Relaxed structures from a DFT study of an O vacancy in a stack of amorphous HfO2 between Ti3AlC(001) electrodes

They can include metastable forms and reference structures, such as a clean host or a free molecule. Learned potentials proposed many of the starting structures, and made any amorphous part.

A periodic cell (Al24C16Hf63O125Ti56, net moment 2.1 μB), relaxed in HSE06:
284
Lattice="11.7866 0 0 0 11.7866 0 0.6227 -0.4848 26.7096" pbc="T T T"
Ti 7.236 2.305 0.022
Al 10.159 2.447 0.045
Al 1.476 5.11 0.03
Ti 1.834 8.107 0.026
Al 4.325 2.104 0.1
Al 1.621 10.878 0.133
Al 7.424 11.077 0.066
Al 4.557 7.994 0.208
Al 7.402 5.141 0.254
Ti 11.827 6.668 1.819
Ti 8.951 9.574 1.763
Ti 5.918 0.726 1.945
Ti 0.049 3.711 1.944
Ti 2.966 3.666 1.896
Ti 8.953 6.697 1.949
Ti 8.918 0.801 1.955
C 1.521 2.193 2.021
C 4.469 5.121 2.048
C 10.359 5.188 1.964
Ti 2.964 6.556 2.035
C 7.459 8.113 1.988
Ti 0.089 9.606 1.995
Ti 5.984 9.579 2.02
C 4.46 11.009 2.016
C 10.368 11.063 2.014
Ti 2.963 0.676 2.095
C 7.407 2.211 2.106
Ti 5.916 3.633 2.126
Ti 8.879 3.718 2.13
C 1.526 8.083 2.094
Ti 11.822 0.753 2.216
Ti 5.979 6.61 2.219
Ti 3.052 9.493 2.205
Al 10.38 8.127 4.046
Al 4.467 2.174 4.111
Al 10.343 2.24 4.109
Ti 1.569 2.342 4.081
Ti 4.335 5.046 4.114
Al 1.509 5.127 4.094
Al 7.463 5.127 4.099
Ti 10.515 5.243 4.059
Ti 1.426 7.927 4.126
Al 4.491 8.072 4.101
Ti 7.525 8.255 4.051
Al 1.509 11.032 4.11
Ti 10.218 11.011 4.091
Ti 4.61 11.083 4.105
Al 7.423 11.062 4.1
Ti 7.393 2.069 4.152
Ti 5.961 6.607 5.944
Ti 8.92 6.658 6.028
Ti 3.028 9.535 6.016
Ti 2.996 0.73 6.115
Ti 11.769 0.811 6.078
C 1.523 2.212 6.105
C 10.375 5.182 6.114
C 7.411 8.111 6.099
Ti 11.811 9.568 6.104
C 7.4 2.199 6.21
Ti 5.94 3.646 6.151
Ti 8.941 3.638 6.151
C 4.483 5.13 6.191
Ti 2.971 6.556 6.183
C 1.536 8.103 6.185
C 4.447 11.02 6.186
C 10.355 11.076 6.151
Ti 5.917 0.717 6.327
Ti 3.07 3.596 6.335
Ti 11.868 3.72 6.307
Ti 5.961 9.603 6.25
Ti 8.841 9.634 6.302
Ti 8.851 0.73 6.381
Ti 11.87 6.62 6.367
Al 7.442 5.227 7.906
Al 4.562 7.917 7.946
Al 1.465 11.094 7.922
Al 10.292 8.102 8.02
Ti 1.507 2.1 8.143
Al 1.677 5.129 8.073
Al 4.416 2.011 8.199
Al 10.384 2.259 8.201
Ti 10.173 5.233 8.168
Ti 7.409 7.92 8.161
Ti 1.78 8.484 8.184
Al 7.311 11.102 8.218
Ti 7.392 2.436 8.28
Ti 4.828 5.048 8.274
Ti 4.194 10.902 8.308
Ti 10.376 10.963 8.265
O 4.086 1.128 9.918
O 1.631 5.319 9.893
Hf 11.92 6.928 9.914
O 6.703 11.2 9.939
O 1.291 2.284 10.067
O 10.545 2.618 10.059
O 10.66 5.316 10.057
O 4.164 10.065 10.123
Hf 3.378 6.598 10.177
O 7.4 8.096 10.204
O 10.198 10.793 10.234
O 7.323 2.422 10.269
O 4.715 4.971 10.572
O 1.851 8.078 10.581
Hf 6.548 6.159 10.741
Hf 9.321 8.968 10.745
Hf 0.266 3.971 10.841
O 1.343 -0.177 10.903
Hf 11.238 0.687 10.865
Hf 5.943 1.032 10.99
Hf 5.927 9.538 11.01
O 4.998 7.532 11.138
Hf 2.469 9.978 11.187
Hf 2.67 1.586 11.432
O 8.265 5.249 11.404
O 10.911 7.928 11.387
Hf 8.719 3.169 11.622
O 9.535 1.345 11.844
O 0.387 5.889 11.95
O 8.105 10.096 12.011
O 4.507 2.442 12.074
O 2.117 3.607 12.123
O 5.375 11.176 12.13
O 10.569 3.983 12.361
Hf 10.056 6.079 12.424
O 8.726 7.658 12.475
O 0.796 1.607 12.587
Hf 4.069 4.346 12.587
O 3.075 6.337 12.561
O 2.948 -0.075 12.717
O 7.127 1.054 12.655
O 3.657 9.183 12.73
O 10.985 11.407 12.696
O 1.109 9.547 12.829
O 6.171 8.717 12.871
Hf 8.95 -0.136 13.031
O 5.715 5.641 12.98
Hf 1.128 7.515 12.954
O 7.599 3.471 13.252
Hf 4.637 7.531 13.447
Hf 1.011 11.477 13.562
Hf 7.868 8.755 13.887
O 11.192 7.049 13.969
Hf 4.581 10.824 13.956
Hf 1.062 3.075 14.073
O 9.137 5.574 14.33
O 9.525 9.974 14.277
Hf 6.786 1.885 14.482
O 2.997 4.024 14.47
Hf 7.066 5.026 14.54
O 6.832 10.606 14.543
O 8.695 1.024 14.642
O 4.858 0.965 14.733
O 5.473 3.509 14.753
O 2.024 7.576 14.758
O 11.293 2.263 14.86
O 6.862 7.239 14.868
O 2.121 1.579 14.98
O 4.668 8.983 15.107
O 2.746 10.7 15.193
O 0.714 4.93 15.263
O 4.301 6.572 15.366
O 12.027 11.139 15.407
Hf 10.675 5.92 15.647
Hf 3.86 2.548 15.745
O 7.963 3.251 15.754
Hf 2.563 5.667 15.869
Hf 9.792 2.024 16.045
Hf 10.596 9.825 15.958
Hf 2.874 8.836 16.099
O 8.624 9.006 16.383
Hf 7.581 10.859 16.398
O 6.787 0.937 16.463
O 9.611 -0.236 16.558
O 10.23 4.044 16.575
O 6.699 5.349 16.559
O 11.159 7.865 16.625
Hf 5.83 7.481 16.68
Hf 1.763 0.013 16.82
O 3.466 4.305 16.99
O 9.231 6.307 17.054
O 6.196 9.659 17.209
O 2.049 7.08 17.341
O 1.455 9.778 17.303
O 2.225 2.004 17.427
Hf 8.392 4.481 17.388
O 4.899 2.367 17.617
O 3.711 -0.211 17.683
O 4.036 8.656 17.834
O 8.94 1.949 18.01
O 4.79 6.327 17.983
O 10.472 9.773 18.148
Hf 9.126 8.016 18.15
O 7.151 7.402 18.304
Hf 6.899 1.515 18.357
Hf 0.505 8.345 18.402
Hf 4.968 4.37 18.465
O 7.845 11.434 18.462
Hf 9.888 0.006 18.599
Hf 0.558 2.389 18.683
O 6.965 3.57 18.674
Hf 5.001 10.314 18.715
O 1.675 0.252 19.137
Hf 3.517 1.422 19.058
O 11.796 4.247 19.077
O 8.942 4.969 19.308
Hf 3.366 7.109 19.258
O 10.748 7.248 19.389
O 5.451 0.501 19.516
O 10.888 1.507 19.778
O 3.528 5.18 19.827
O 1.518 7.426 19.874
O 2.032 2.704 19.985
O 8.525 8.552 20.035
O 4.786 2.967 20.126
O 0.486 9.662 20.084
O 6.075 5.336 20.162
Hf 10.685 5.313 20.219
O 6.233 9.575 20.209
Hf 6.757 7.375 20.316
O 3.609 9.979 20.267
O 9.328 -0.357 20.673
O 7.678 1.95 20.723
Hf 7.654 4.095 20.673
O 4.708 7.62 20.693
Hf 1.87 10.953 20.947
O 3.447 0.874 21.131
Hf 9.649 1.547 21.311
O 9.693 3.686 21.421
O 8.068 6.108 21.447
Hf 8.049 9.992 21.418
Hf 11.615 8.319 21.502
Hf 5.363 1.503 21.59
Hf 4.537 4.776 21.587
O 0.836 0.715 21.817
O 11.323 6.202 21.895
Hf 4.833 9.452 21.927
Hf 1.919 2.416 21.966
O 6.191 11.298 22.099
O 6.27 3.465 22.229
O 6.868 8.377 22.282
O 9.84 8.878 22.314
O 3.716 3.135 22.523
O 0.599 3.823 22.61
O 1.356 7.686 22.576
O 0.661 10.083 22.62
O 3.078 5.636 22.677
O 3.201 10.534 22.757
O 5.681 6.017 22.863
O 10.519 1.665 23.077
Hf 7.529 6.604 23.328
Hf 1.131 5.797 23.426
O 4.028 8.257 23.37
O 8.333 10.648 23.35
Hf 10.425 3.804 23.566
O 5.097 1.3 23.65
O 8.424 4.618 23.661
Hf 12.096 0.2 23.788
O 2.174 1.509 23.884
Hf 2.071 8.992 23.922
Hf 6.859 -0.103 24.215
Hf 6.851 3.532 24.3
Hf 4.179 6.455 24.311
Hf 9.697 9.262 24.347
Hf 3.652 -0.015 24.62
O 7.666 1.75 24.604
O 11.294 5.306 24.586
O 5.268 10.515 24.618
Hf 3.528 2.994 24.727
O 4.98 4.421 24.673
O 8.446 7.677 24.713
O 10.696 10.944 24.697
O 2.209 7.07 24.814
O 11.401 8.271 24.791
O 2.2 4.498 24.891
O 1.761 10.851 24.919
O 10.358 3.1 25.377
O 11.966 1.03 25.691
Ti 10.935 4.678 26.559
Ti 7.908 7.484 26.618
Al 11.231 7.767 26.558
Ti 5.184 10.31 26.648
Ti 1.799 1.538 26.694
Ti 5.378 4.735 26.699
Ti 11.162 10.994 26.681

A periodic cell (Al24C16Hf63O125Ti56, net moment 2.1 μB), relaxed in HSE06:
284
Lattice="11.7866 0 0 0 11.7866 0 0.6227 -0.4848 26.7096" pbc="T T T"
Ti 7.239 2.294 0.026
Al 10.166 2.449 0.042
Al 1.492 5.112 0.036
Ti 1.853 8.111 0.029
Al 4.336 2.109 0.103
Al 1.634 10.883 0.139
Al 7.434 11.078 0.071
Al 4.574 7.995 0.207
Al 7.407 5.136 0.26
Ti 0.058 6.667 1.828
Ti 8.964 9.576 1.767
Ti 0.062 3.714 1.943
Ti 2.98 3.667 1.906
Ti 5.932 0.73 1.95
Ti 8.928 0.799 1.955
C 1.535 2.195 2.022
C 10.375 5.19 1.975
Ti 2.98 6.559 2.039
Ti 8.969 6.699 1.951
C 7.473 8.114 1.993
Ti 0.104 9.607 1.998
Ti 5.998 9.58 2.022
C 4.475 11.012 2.018
C 10.382 11.065 2.019
Ti 2.978 0.679 2.101
C 7.423 2.215 2.11
Ti 5.929 3.634 2.136
Ti 8.893 3.724 2.122
C 4.483 5.123 2.052
C 1.543 8.087 2.097
Ti 0.051 0.752 2.217
Ti 5.992 6.611 2.223
Ti 3.068 9.495 2.203
Al 10.395 8.129 4.05
Al 4.482 2.176 4.116
Al 10.357 2.241 4.11
Ti 1.579 2.342 4.084
Al 1.525 5.129 4.098
Ti 4.351 5.051 4.118
Al 7.479 5.129 4.102
Ti 10.53 5.238 4.065
Ti 1.444 7.93 4.13
Al 4.505 8.074 4.104
Ti 7.536 8.26 4.056
Al 1.524 11.032 4.113
Ti 10.232 11.016 4.095
Ti 4.625 11.082 4.108
Al 7.438 11.065 4.104
Ti 7.412 2.073 4.157
Ti 5.976 6.611 5.949
Ti 8.936 6.661 6.032
Ti 3.043 9.535 6.024
Ti 3.01 0.73 6.116
Ti 11.784 0.813 6.081
C 1.539 2.214 6.108
C 10.392 5.185 6.119
C 7.426 8.113 6.104
Ti 11.825 9.57 6.106
C 7.416 2.202 6.215
Ti 8.959 3.641 6.157
Ti 5.958 3.652 6.151
C 4.498 5.131 6.195
Ti 2.989 6.561 6.188
C 1.551 8.105 6.186
C 4.462 11.022 6.19
C 10.37 11.079 6.155
Ti 5.934 0.719 6.329
Ti 3.086 3.598 6.336
Ti 11.882 3.72 6.312
Ti 5.976 9.605 6.257
Ti 8.855 9.638 6.305
Ti 8.868 0.735 6.387
Ti 11.888 6.622 6.373
Al 7.459 5.23 7.91
Al 1.479 11.096 7.924
Al 4.578 7.915 7.955
Al 10.31 8.106 8.023
Ti 1.524 2.101 8.146
Al 1.697 5.128 8.075
Al 4.434 2.015 8.2
Al 10.402 2.261 8.207
Ti 10.19 5.237 8.174
Ti 7.428 7.923 8.166
Ti 1.795 8.485 8.185
Al 7.326 11.105 8.221
Ti 7.408 2.44 8.286
Ti 4.847 5.049 8.279
Ti 4.21 10.909 8.311
Ti 10.392 10.967 8.269
O 4.099 1.126 9.918
O 1.65 5.318 9.895
Hf 11.94 6.931 9.917
O 6.717 11.203 9.94
O 1.311 2.288 10.069
O 10.564 2.625 10.067
O 10.681 5.317 10.064
O 4.175 10.065 10.124
Hf 3.4 6.587 10.193
O 7.416 8.099 10.206
O 10.212 10.796 10.237
O 7.343 2.423 10.273
O 4.74 4.973 10.589
O 1.872 8.073 10.596
Hf 9.335 8.97 10.746
Hf 0.293 3.975 10.848
Hf 6.559 6.158 10.751
O 1.355 -0.176 10.91
Hf 11.252 0.689 10.87
Hf 5.957 1.036 10.991
Hf 5.942 9.541 11.01
O 5.014 7.538 11.143
Hf 2.483 9.979 11.193
Hf 2.687 1.59 11.435
O 8.29 5.256 11.403
O 10.924 7.927 11.385
Hf 8.748 3.18 11.612
O 9.546 1.35 11.847
O 0.412 5.893 11.953
O 8.118 10.1 12.011
O 4.53 2.435 12.076
O 2.148 3.601 12.133
O 5.383 11.178 12.129
O 10.597 3.989 12.371
Hf 10.077 6.087 12.421
O 8.742 7.663 12.479
O 0.804 1.613 12.587
Hf 4.112 4.326 12.641
O 3.103 6.329 12.579
O 2.96 -0.072 12.723
O 7.134 1.048 12.66
O 3.666 9.182 12.739
O 10.996 11.409 12.698
O 1.12 9.548 12.832
O 6.183 8.727 12.872
Hf 8.96 -0.131 13.032
O 5.75 5.655 12.97
Hf 1.152 7.516 12.958
O 7.621 3.472 13.242
Hf 4.656 7.531 13.451
Hf 1.022 11.479 13.562
Hf 7.879 8.76 13.887
O 11.209 7.053 13.968
Hf 4.594 10.825 13.956
Hf 1.061 3.079 14.072
O 9.15 5.582 14.326
O 9.534 9.981 14.28
Hf 6.79 1.893 14.472
O 2.988 4.021 14.483
Hf 7.09 5.032 14.531
O 6.836 10.611 14.546
O 8.7 1.033 14.64
O 4.863 0.973 14.737
O 5.454 3.527 14.684
O 2.033 7.579 14.768
O 11.301 2.262 14.867
O 6.872 7.246 14.866
O 2.124 1.58 14.982
O 4.678 8.982 15.113
O 2.756 10.703 15.196
O 0.719 4.936 15.271
O 4.313 6.565 15.363
O 12.035 11.143 15.407
Hf 10.684 5.929 15.647
Hf 3.855 2.546 15.748
O 7.951 3.262 15.747
Hf 2.569 5.673 15.876
Hf 9.791 2.03 16.045
Hf 10.604 9.831 15.96
Hf 2.883 8.844 16.102
O 8.632 9.012 16.384
Hf 7.587 10.864 16.398
O 6.796 0.944 16.459
O 6.704 5.355 16.549
O 9.616 -0.229 16.558
O 10.224 4.05 16.566
O 11.167 7.871 16.625
Hf 5.838 7.482 16.679
Hf 1.769 0.017 16.822
O 3.475 4.307 16.992
O 9.237 6.314 17.053
O 6.204 9.663 17.212
O 2.056 7.084 17.347
O 1.461 9.783 17.306
O 2.237 2.008 17.427
Hf 8.394 4.49 17.387
O 4.908 2.371 17.612
O 3.719 -0.209 17.686
O 4.043 8.66 17.837
O 8.944 1.959 18.008
O 4.797 6.33 17.984
Hf 9.133 8.021 18.152
O 10.477 9.779 18.151
O 7.157 7.404 18.305
Hf 6.903 1.522 18.353
Hf 0.512 8.35 18.404
Hf 4.972 4.373 18.468
O 7.85 11.442 18.461
Hf 9.894 0.009 18.6
Hf 0.567 2.387 18.688
O 6.97 3.577 18.673
Hf 5.01 10.317 18.718
O 1.684 0.258 19.139
Hf 3.526 1.424 19.06
O 11.799 4.244 19.072
O 8.945 4.978 19.307
Hf 3.373 7.114 19.261
O 10.755 7.249 19.385
O 5.459 0.505 19.515
O 10.893 1.509 19.779
O 3.534 5.184 19.83
O 1.525 7.43 19.878
O 2.042 2.708 19.987
O 8.533 8.554 20.037
O 4.794 2.97 20.125
O 0.495 9.666 20.086
O 6.081 5.34 20.164
Hf 10.691 5.314 20.217
O 6.242 9.579 20.214
Hf 6.765 7.378 20.319
O 3.617 9.982 20.27
O 9.331 -0.354 20.673
O 7.681 1.954 20.724
Hf 7.66 4.099 20.674
O 4.716 7.624 20.696
Hf 1.879 10.956 20.951
O 3.457 0.876 21.132
Hf 9.653 1.55 21.312
O 9.698 3.69 21.419
Hf 8.057 9.993 21.422
O 8.073 6.11 21.451
Hf 11.625 8.32 21.503
Hf 5.373 1.508 21.592
Hf 4.544 4.78 21.591
O 0.845 0.718 21.818
O 11.332 6.204 21.888
Hf 4.84 9.454 21.932
Hf 1.927 2.419 21.969
O 6.201 11.304 22.101
O 6.276 3.47 22.23
O 6.876 8.379 22.286
O 9.851 8.879 22.316
O 3.726 3.136 22.525
O 0.606 3.824 22.611
O 1.361 7.687 22.582
O 0.671 10.087 22.622
O 3.085 5.638 22.68
O 3.209 10.539 22.759
O 5.687 6.022 22.865
O 10.526 1.663 23.075
Hf 7.535 6.605 23.332
Hf 1.137 5.797 23.429
O 4.031 8.259 23.371
O 8.341 10.645 23.355
Hf 10.43 3.806 23.568
O 5.109 1.307 23.654
O 8.426 4.618 23.665
Hf 12.103 0.202 23.789
O 2.183 1.511 23.885
Hf 2.076 8.993 23.926
Hf 6.867 -0.102 24.215
Hf 6.856 3.526 24.304
Hf 4.186 6.456 24.315
Hf 9.711 9.261 24.348
Hf 3.659 -0.013 24.623
O 7.678 1.747 24.605
O 11.296 5.312 24.578
O 5.275 10.517 24.618
Hf 3.538 2.996 24.729
O 4.987 4.428 24.675
O 8.461 7.675 24.715
O 10.702 10.949 24.698
O 2.217 7.07 24.819
O 11.419 8.281 24.797
O 2.207 4.498 24.896
O 1.768 10.852 24.923
O 10.369 3.097 25.373
O 11.977 1.031 25.695
Ti 10.946 4.678 26.564
Ti 7.928 7.488 26.621
Al 11.246 7.777 26.566
Ti 1.81 1.538 26.695
Ti 5.385 4.731 26.703
Ti 5.196 10.315 26.65
Ti 11.175 10.995 26.684

A periodic cell (Al24C16Hf63O125Ti56, net moment 2.2 μB), relaxed in HSE06:
284
Lattice="11.7866 0 0 0 11.7866 0 0.6227 -0.4848 26.7096" pbc="T T T"
Ti 7.243 2.297 0.025
Al 10.168 2.449 0.046
Al 1.489 5.111 0.034
Ti 1.845 8.108 0.029
Al 4.332 2.097 0.102
Al 1.634 10.879 0.135
Al 7.435 11.079 0.07
Al 4.567 7.997 0.212
Al 7.413 5.139 0.256
Ti 0.052 6.669 1.821
Ti 8.963 9.575 1.764
Ti 0.061 3.713 1.946
Ti 2.977 3.665 1.899
Ti 8.965 6.698 1.95
Ti 5.93 0.728 1.951
Ti 8.928 0.801 1.958
C 1.532 2.195 2.023
C 10.371 5.189 1.968
Ti 2.975 6.558 2.039
C 7.47 8.114 1.99
Ti 0.101 9.608 1.996
Ti 5.995 9.58 2.022
C 4.471 11.011 2.018
C 10.379 11.064 2.018
Ti 2.974 0.677 2.1
C 7.419 2.213 2.109
Ti 5.926 3.633 2.126
Ti 8.891 3.72 2.131
C 4.48 5.122 2.05
C 1.538 8.085 2.096
Ti 11.833 0.754 2.219
Ti 5.991 6.611 2.221
Ti 3.063 9.494 2.208
Al 10.392 8.129 4.049
Al 4.479 2.176 4.114
Al 10.355 2.241 4.111
Ti 1.581 2.343 4.083
Ti 4.348 5.047 4.116
Al 1.521 5.128 4.096
Al 7.474 5.128 4.101
Ti 10.527 5.245 4.062
Ti 1.437 7.929 4.129
Al 4.503 8.074 4.103
Ti 7.537 8.256 4.053
Al 1.52 11.032 4.112
Ti 10.23 11.012 4.094
Ti 4.621 11.084 4.107
Al 7.435 11.063 4.103
Ti 7.405 2.071 4.155
Ti 5.973 6.608 5.947
Ti 8.932 6.659 6.031
Ti 3.04 9.536 6.02
Ti 3.008 0.731 6.117
Ti 11.782 0.811 6.079
C 1.536 2.213 6.107
C 10.388 5.184 6.116
C 7.423 8.112 6.102
Ti 11.823 9.569 6.106
C 7.412 2.2 6.213
Ti 5.952 3.647 6.156
Ti 8.953 3.639 6.154
C 4.495 5.131 6.193
Ti 2.984 6.558 6.183
C 1.548 8.104 6.187
C 4.459 11.022 6.188
C 10.367 11.077 6.153
Ti 5.93 0.718 6.329
Ti 3.083 3.598 6.338
Ti 11.88 3.72 6.309
Ti 5.973 9.604 6.254
Ti 8.853 9.635 6.304
Ti 8.864 0.732 6.382
Ti 11.883 6.621 6.369
Al 7.455 5.228 7.91
Al 4.574 7.916 7.95
Al 1.477 11.096 7.923
Al 10.306 8.104 8.022
Ti 1.52 2.101 8.145
Al 1.69 5.129 8.074
Al 4.428 2.014 8.201
Al 10.397 2.26 8.203
Ti 10.187 5.234 8.171
Ti 7.423 7.922 8.164
Ti 1.793 8.486 8.186
Al 7.324 11.104 8.219
Ti 7.406 2.437 8.283
Ti 4.841 5.047 8.277
Ti 4.206 10.902 8.309
Ti 10.388 10.967 8.267
O 4.1 1.134 9.921
O 1.645 5.319 9.895
Hf 11.935 6.93 9.916
O 6.717 11.201 9.94
O 1.305 2.287 10.069
O 10.559 2.623 10.063
O 10.675 5.317 10.06
O 4.175 10.065 10.122
Hf 3.394 6.592 10.185
O 7.414 8.098 10.205
O 10.211 10.795 10.236
O 7.339 2.422 10.271
O 4.732 4.971 10.581
O 1.867 8.077 10.589
Hf 6.56 6.159 10.746
Hf 9.334 8.97 10.746
Hf 0.284 3.974 10.845
O 1.355 -0.174 10.907
Hf 11.251 0.69 10.867
Hf 5.957 1.033 10.991
Hf 5.94 9.54 11.01
O 5.011 7.535 11.14
Hf 2.482 9.98 11.19
Hf 2.684 1.59 11.435
O 8.283 5.254 11.404
O 10.924 7.929 11.386
Hf 8.74 3.176 11.616
O 9.546 1.349 11.845
O 0.405 5.893 11.952
O 8.118 10.098 12.012
O 4.524 2.439 12.08
O 2.139 3.606 12.128
O 5.384 11.176 12.129
O 10.589 3.987 12.367
Hf 10.073 6.085 12.423
O 8.741 7.662 12.477
O 0.806 1.612 12.588
Hf 4.097 4.336 12.613
O 3.094 6.335 12.57
O 2.96 -0.073 12.721
O 7.136 1.05 12.658
O 3.667 9.183 12.735
O 10.997 11.41 12.697
O 1.121 9.55 12.831
O 6.183 8.722 12.871
Hf 8.962 -0.133 13.032
O 5.738 5.649 12.976
Hf 1.147 7.517 12.955
O 7.616 3.472 13.246
Hf 4.652 7.532 13.449
Hf 1.023 11.479 13.563
Hf 7.88 8.759 13.886
O 11.207 7.052 13.969
Hf 4.593 10.825 13.957
Hf 1.069 3.078 14.074
O 9.15 5.579 14.329
O 9.536 9.978 14.28
Hf 6.795 1.889 14.477
O 2.999 4.024 14.477
Hf 7.085 5.03 14.535
O 6.841 10.609 14.545
O 8.705 1.029 14.641
O 4.867 0.969 14.736
O 5.471 3.518 14.722
O 2.035 7.578 14.763
O 11.305 2.262 14.866
O 6.874 7.244 14.867
O 2.131 1.581 14.982
O 4.679 8.984 15.11
O 2.758 10.702 15.196
O 0.723 4.934 15.268
O 4.313 6.571 15.366
O 12.038 11.142 15.409
Hf 10.686 5.925 15.648
Hf 3.866 2.548 15.746
O 7.965 3.257 15.75
Hf 2.572 5.67 15.873
Hf 9.798 2.028 16.046
Hf 10.607 9.829 15.96
Hf 2.886 8.84 16.101
O 8.635 9.01 16.385
Hf 7.591 10.863 16.399
O 6.798 0.942 16.462
O 9.62 -0.232 16.559
O 10.234 4.048 16.571
O 6.709 5.354 16.553
O 11.17 7.869 16.626
Hf 5.841 7.481 16.679
Hf 1.773 0.014 16.822
O 3.476 4.306 16.992
O 9.241 6.311 17.055
O 6.207 9.662 17.212
O 2.06 7.082 17.345
O 1.465 9.78 17.306
O 2.237 2.005 17.429
Hf 8.399 4.486 17.387
O 4.91 2.369 17.616
O 3.722 -0.21 17.686
O 4.047 8.658 17.837
O 8.949 1.955 18.01
O 4.802 6.328 17.986
Hf 9.137 8.02 18.151
O 10.482 9.777 18.151
O 7.161 7.404 18.305
Hf 6.908 1.519 18.357
Hf 0.516 8.348 18.405
Hf 4.975 4.371 18.469
O 7.855 11.439 18.463
Hf 9.899 0.008 18.6
Hf 0.569 2.389 18.686
O 6.973 3.575 18.674
Hf 5.013 10.315 18.718
O 1.686 0.254 19.14
Hf 3.528 1.423 19.06
O 11.806 4.247 19.076
O 8.952 4.971 19.308
Hf 3.377 7.112 19.26
O 10.759 7.249 19.389
O 5.462 0.503 19.517
O 10.898 1.509 19.78
O 3.538 5.182 19.831
O 1.529 7.428 19.877
O 2.043 2.706 19.987
O 8.537 8.554 20.037
O 4.796 2.968 20.128
O 0.497 9.664 20.088
O 6.085 5.338 20.166
Hf 10.696 5.314 20.219
O 6.245 9.577 20.212
Hf 6.768 7.377 20.317
O 3.621 9.98 20.27
O 9.337 -0.355 20.675
O 7.689 1.953 20.722
Hf 7.665 4.097 20.673
O 4.72 7.622 20.696
Hf 1.882 10.954 20.95
O 3.458 0.875 21.134
Hf 9.659 1.55 21.312
O 9.704 3.688 21.422
O 8.079 6.111 21.448
Hf 8.062 9.993 21.422
Hf 11.626 8.321 21.506
Hf 5.375 1.504 21.593
Hf 4.548 4.777 21.591
O 0.848 0.716 21.82
O 11.335 6.203 21.894
Hf 4.845 9.452 21.931
Hf 1.93 2.417 21.968
O 6.204 11.301 22.099
O 6.282 3.465 22.231
O 6.878 8.378 22.285
O 9.85 8.88 22.317
O 3.727 3.136 22.527
O 0.611 3.824 22.613
O 1.367 7.688 22.579
O 0.672 10.085 22.623
O 3.09 5.638 22.68
O 3.212 10.534 22.759
O 5.693 6.016 22.868
O 10.53 1.666 23.079
Hf 7.54 6.606 23.329
Hf 1.142 5.8 23.428
O 4.039 8.257 23.373
O 8.342 10.648 23.355
Hf 10.438 3.805 23.567
O 5.107 1.298 23.651
O 8.438 4.62 23.66
Hf 12.107 0.201 23.791
O 2.184 1.512 23.888
Hf 2.082 8.994 23.925
Hf 6.866 -0.101 24.216
Hf 6.865 3.536 24.303
Hf 4.189 6.456 24.315
Hf 9.707 9.264 24.351
Hf 3.664 -0.016 24.623
O 7.675 1.752 24.604
O 11.306 5.308 24.586
O 5.279 10.513 24.616
Hf 3.538 2.995 24.731
O 4.993 4.418 24.676
O 8.454 7.68 24.715
O 10.706 10.946 24.699
O 2.22 7.072 24.817
O 11.411 8.272 24.792
O 2.213 4.501 24.894
O 1.771 10.852 24.921
O 10.372 3.103 25.379
O 11.976 1.031 25.695
Ti 10.948 4.68 26.561
Ti 7.919 7.484 26.619
Al 11.243 7.77 26.56
Ti 5.194 10.312 26.649
Ti 1.809 1.539 26.697
Ti 5.388 4.741 26.702
Ti 11.172 10.994 26.684
